Relaxed surfaces of SrGeAg2S4 (I222)

Miller indices refer to the conventional cell with roughly a = 6.8 Å, b = 6.7 Å, c = 7.6 Å. A slab's termination, or an adsorbate's site, needn't be the most stable one. Unless it was free, the lattice is the bulk crystal's, which may come from another functional.

A (100) slab (6 Ag, 3 Ge, 12 S and 3 Sr atoms), relaxed in r2SCAN+rVV10:
24
Lattice="6.7957 0 0 0 7.6001 0 0 0 24.8636" pbc="T T F"
S 5.638 2.326 7.615
S 1.157 5.274 7.615
Ge 0 3.8 8.79
Ag 3.558 2.393 8.908
Ag 3.238 5.207 8.908
Sr 0 0 9.189
S 1.414 2.598 10.105
S 5.382 5.002 10.105
S 4.705 1.283 11.174
S 2.091 6.317 11.174
Ge 3.398 0 12.432
Ag 0 1.549 12.432
Sr 3.398 3.8 12.432
Ag 0 6.051 12.432
S 2.091 1.283 13.689
S 4.705 6.317 13.689
S 5.382 2.598 14.759
S 1.414 5.002 14.759
Sr 0 0 15.674
Ag 3.238 2.393 15.955
Ag 3.558 5.207 15.955
Ge 0 3.8 16.074
S 1.157 2.326 17.248
S 5.638 5.274 17.248

A (001) slab (6 Ag, 3 Ge, 12 S and 3 Sr atoms), relaxed in r2SCAN+rVV10:
24
Lattice="6.7957 0 0 0 6.8565 0 0 0 26.0443" pbc="T T F"
S 5.382 1.319 7.91
S 1.414 5.538 7.91
Ag 3.398 0 7.99
Ge 0 0 9.023
Sr 3.398 3.428 9.386
S 1.257 1.315 10.356
S 5.539 5.542 10.356
Ag 3.398 0 10.982
Ag 0 3.428 11.103
S 4.695 2.109 11.804
S 2.1 4.747 11.804
Sr 0 0 13.022
Ge 3.398 3.428 13.022
S 2.1 2.109 14.24
S 4.695 4.747 14.24
Ag 0 3.428 14.942
Ag 3.398 0 15.063
S 5.539 1.315 15.688
S 1.257 5.542 15.688
Sr 3.398 3.428 16.659
Ge 0 0 17.022
Ag 3.398 0 18.054
S 1.414 1.319 18.134
S 5.382 5.538 18.134
